Relaxed structures: In0.6875Ga0.3125As/In0.1875Al0.8125As0.5625Sb0.4375 on In0.6875Ga0.3125As(001)

Each layer is strained to the substrate's lattice, and an alloy is one quasirandom cell.

Bulk In0.1875Al0.8125As0.5625Sb0.4375, strained in its (001) plane (13 Al, 9 As, 3 In and 7 Sb atoms), relaxed in r2SCAN+rVV10:
32
Lattice="8.4146 0 0 0 8.4146 0 0 0 11.8958" pbc="T T T"
In 8.325 8.388 0.638
Al 4.331 0.111 0.748
Al 8.389 4.203 0.76
Al 4.229 4.118 0.858
As 2.081 4.163 2.138
As 6.33 4.193 2.176
Sb 2.163 0.037 2.259
As 6.261 0.037 2.28
Al 6.285 6.28 3.52
Al 6.384 2.167 3.634
Al 2.131 6.157 3.593
Al 2.005 2.259 3.713
As 8.382 2.285 5.092
Sb 8.387 6.188 5.083
Sb 4.214 2.17 5.199
Sb 4.237 6.24 5.18
In 8.392 0.117 6.545
Al 8.379 4.128 6.748
Al 4.23 8.403 6.676
Al 4.231 4.212 6.87
As 2.071 4.251 8.128
As 6.334 4.163 8.212
Sb 2.139 8.342 8.238
Sb 6.275 0.026 8.324
Al 2.005 6.155 9.693
Al 6.402 6.152 9.673
In 2.134 2.21 9.797
Al 6.303 2.249 9.781
As 8.398 6.143 11.113
As 8.313 2.24 11.189
Sb 4.219 6.263 11.198
As 4.332 2.169 11.277

A superlattice of the two layers (20 Al, 37 As, 6 Ga, 22 In and 11 Sb atoms), relaxed in r2SCAN:
96
Lattice="8.4146 0 0 0 8.4146 0 0 0 35.7014" pbc="T T T"
In 8.391 4.128 0.647
Ga 4.196 0.022 0.706
In 0.01 0.079 0.672
In 4.227 4.19 0.769
As 6.209 0.035 2.141
As 2.205 0.028 2.166
As 2.07 4.188 2.217
As 6.345 4.176 2.251
In 2.124 6.316 3.73
In 6.293 6.331 3.7
In 2.142 2.107 3.783
In 6.272 2.087 3.793
As 8.398 6.329 5.229
As 0.002 2.091 5.286
As 4.229 6.214 5.309
As 4.205 2.208 5.401
Ga 4.23 4.245 6.806
In 8.39 4.233 6.8
In 4.228 8.388 6.787
In 8.389 8.394 6.805
As 2.21 4.311 8.226
As 6.203 4.213 8.316
As 2.106 8.317 8.284
As 6.304 0.002 8.373
In 2.135 2.11 9.68
Ga 6.269 2.104 9.698
Ga 2.142 6.315 9.673
Ga 6.279 6.315 9.688
As 0.008 6.292 10.967
As 8.317 2.126 11.061
As 4.206 6.407 11.079
As 4.297 2.003 11.168
In 4.214 4.229 12.55
In 8.408 4.24 12.588
Ga 4.234 8.39 12.58
In 8.4 8.387 12.554
As 2.203 8.407 14.005
As 6.222 8.384 14.046
As 2.126 4.218 14.1
As 6.29 4.238 14.094
In 2.146 2.084 15.603
In 6.279 2.108 15.577
In 2.163 6.334 15.636
In 6.259 6.308 15.651
As 8.407 2.191 17.095
As 0 6.221 17.121
As 4.227 2.105 17.214
As 4.216 6.328 17.295
In 8.343 0.004 18.538
Al 8.412 4.2 18.523
Al 4.299 0.045 18.58
Al 4.213 4.184 18.567
As 2.097 4.181 19.905
As 6.318 4.188 19.898
Sb 2.178 0.03 20.127
As 6.234 0.043 20.092
Al 6.282 6.263 21.278
Al 6.359 2.185 21.4
Al 2.129 6.138 21.401
Al 2.025 2.285 21.495
As 8.376 2.298 22.838
Sb 8.371 6.181 22.855
Sb 4.218 2.18 22.987
Sb 4.249 6.231 22.956
In 8.386 0.127 24.291
Al 4.232 8.4 24.442
Al 8.374 4.123 24.505
Al 4.235 4.216 24.644
As 2.067 4.249 25.873
As 6.339 4.159 25.963
Sb 2.132 8.339 25.991
Sb 6.279 0.026 26.085
Al 2.003 6.143 27.435
Al 6.405 6.14 27.417
In 2.131 2.215 27.542
Al 6.306 2.257 27.53
As 8.398 6.118 28.85
As 8.312 2.255 28.934
Sb 4.22 6.24 28.93
As 4.334 2.188 29.012
In 8.323 8.378 30.22
Al 4.337 0.107 30.325
Al 8.387 4.202 30.423
Al 4.234 4.116 30.521
Sb 2.169 0.029 31.803
As 6.259 0.021 31.841
As 2.081 4.157 31.806
As 6.332 4.19 31.86
Al 6.395 2.096 33.241
Al 2.141 6.201 33.194
Al 6.276 6.324 33.153
Al 1.994 2.19 33.314
As 8.386 2.103 34.689
Sb 8.406 6.313 34.671
Sb 4.212 2.051 34.757
Sb 4.218 6.364 34.795
